Relaxed surfaces of Sn2CrP2O12 (P-1)

Miller indices refer to the conventional cell with roughly a = 9.1 Å, b = 9.1 Å, c = 9.0 Å, alpha = 56.0°, beta = 56.0°, gamma = 56.0°. A slab's termination, or an adsorbate's site, needn't be the most stable one. Unless it was free, the lattice is the bulk crystal's, which may come from another functional.

A (101) slab (4 Cr, 48 O, 8 P and 8 Sn atoms), relaxed in r2SCAN+rVV10:
68
Lattice="8.4931 0 0 -0.244 8.9473 0 0 0 27.1006" pbc="T T F"
O 0.871 2.006 7.042
O 3.92 6.795 7.641
O 1.406 6.709 8.199
Cr 1.352 2.433 8.454
O 3.037 2.277 8.555
P 2.884 7.044 8.637
O 0.989 4.025 8.719
O 5.757 2.538 9.114
O 2.814 8.546 9.143
O 5.691 8.754 9.223
Sn 4.396 1.056 9.323
O 6.893 4.777 9.279
Sn 0.177 5.747 9.413
O 0.543 1.504 9.577
O 7.775 7.515 9.637
O 2.963 6.189 9.968
P 6.172 3.672 10.075
P 6.543 8.097 10.32
O 4.894 4.203 10.73
O 5.773 6.996 11.044
O 7.089 3.129 11.179
O 4.067 1.22 11.323
O 0.558 5.559 11.342
O 7.192 0.185 11.383
Sn -0.015 1.717 11.547
Sn 4.171 5.894 11.498
O 1.379 3.18 11.714
O 1.566 0.359 11.938
P 1.28 4.596 12.309
O 3.417 7.717 12.349
Cr 3.142 0.304 12.37
O 2.713 5.063 12.596
O 5.31 5.488 13.229
O 8.195 1.778 13.518
O 0.458 4.616 13.583
O 3.343 0.906 13.872
O 5.94 1.331 14.504
Cr 5.511 6.089 14.731
P 7.372 1.798 14.791
O 4.992 7.624 14.751
O 7.087 6.034 15.163
O 7.274 3.213 15.386
Sn 4.482 0.499 15.603
Sn 0.175 4.677 15.553
O 1.461 6.209 15.718
O 8.095 0.835 15.759
O 4.586 5.173 15.778
O 1.564 3.265 15.921
O 2.636 8.345 16.057
O 3.759 2.191 16.371
P 1.865 7.244 16.78
P 2.481 2.722 17.026
O 5.69 0.205 17.132
O 8.11 4.89 17.523
O 0.634 7.826 17.464
Sn -0.018 0.647 17.688
O 1.76 1.617 17.821
Sn 4.257 5.338 17.778
O 2.718 6.587 17.878
O 2.896 3.856 17.987
O 5.595 6.795 17.957
O 7.664 2.368 18.381
O 5.616 4.117 18.546
P 5.525 8.297 18.463
Cr 7.301 3.96 18.647
O 7.003 8.632 18.901
O 4.489 8.546 19.46
O 7.782 4.387 20.058

A (101) slab (6 Cr, 72 O, 12 P and 12 Sn atoms), relaxed in r2SCAN+rVV10 with the first 40 atoms held:
102
Lattice="8.4931 0 0 -0.244 8.9473 0 0 0 33.377" pbc="T T F"
O 2.685 5.027 12.582
O 0.325 4.771 13.358
O 5.218 5.442 13.416
O 3.435 0.951 13.684
O 8.328 1.622 13.743
O 5.967 1.366 14.518
O 4.992 7.709 14.793
P 7.371 1.833 14.917
Cr 5.495 6.159 14.851
O 7.103 6.129 15.201
O 7.273 3.32 15.302
Sn 0.186 4.773 15.348
Sn 4.42 0.574 15.501
O 1.518 6.249 15.592
O 1.598 3.379 15.668
O 2.485 8.504 15.829
O 4.621 5.345 15.975
O 7.871 0.987 16.087
O 3.828 2.384 16.106
P 1.846 7.35 16.609
P 2.539 2.879 16.768
O 5.251 0.294 17.29
O 0.558 7.845 17.271
O 8.257 4.883 17.402
O 1.9 1.724 17.548
O 2.787 6.85 17.709
O 2.867 3.98 17.785
Sn 0.21 0.707 17.876
Sn 4.199 5.456 18.029
O 5.606 6.909 18.075
O 5.775 4.1 18.176
Cr 7.384 4.07 18.526
P 5.508 8.395 18.46
O 7.887 2.52 18.584
O 6.911 8.863 18.859
O 4.55 8.607 19.634
O 1.194 0.33 19.693
O 7.66 4.786 19.961
O 4.061 5.458 20.019
O 1.7 5.201 20.795
O 0.972 1.578 7.145
O 4.035 6.233 7.739
O 1.519 6.509 8.188
O 0.816 3.862 8.427
Cr 1.315 2.273 8.49
O 2.967 8.469 8.464
P 3.011 6.877 8.559
O 2.99 2.26 8.751
Sn 4.406 0.913 9.186
O 5.757 2.405 9.18
Sn 0.128 5.598 9.237
O 6.847 4.647 9.334
O 5.674 8.561 9.298
O 7.805 7.385 9.634
O 0.508 1.47 9.703
O 3.1 6.575 10.102
P 6.15 3.542 10.15
P 6.588 7.955 10.372
O 4.868 4.104 10.792
O 4.015 0.889 11.15
O 0.735 5.36 11.066
O 5.896 6.838 11.16
O 7.062 3.008 11.268
O 7.23 0.063 11.419
Sn 4.217 5.835 11.565
Sn -0.019 1.604 11.709
O 1.402 3.038 11.845
O 1.522 0.172 11.968
P 1.294 4.526 12.212
Cr 3.125 0.135 12.325
O 3.416 7.573 12.54
O 0.97 2.656 20.837
Cr 1.505 1.146 21.052
P 3.091 5.703 21.165
O 3.107 1.11 21.409
O 2.983 7.19 21.532
Sn 4.404 8.624 21.668
Sn 0.169 4.393 21.812
O 5.893 1.219 21.958
O 5.816 7.221 22.109
O 0.614 0.392 22.227
O 6.982 3.391 22.217
O 3.65 4.869 22.311
O 8.01 6.125 22.585
P 6.29 2.274 23.005
P 6.729 6.686 23.227
O 1.286 3.653 23.275
O 5.073 2.843 23.743
O 3.877 8.759 23.674
O 6.031 5.582 24.043
O 7.204 1.668 24.079
Sn 4.257 4.63 24.14
Sn 0.223 0.369 24.19
O 7.122 7.824 24.197
O 1.396 7.969 24.626
P 1.374 3.352 24.818
O 1.418 1.76 24.913
O 3.57 6.367 24.95
Cr 3.07 7.956 24.887
O 2.867 3.72 25.189
O 0.351 3.996 25.638
O 3.413 8.651 26.232
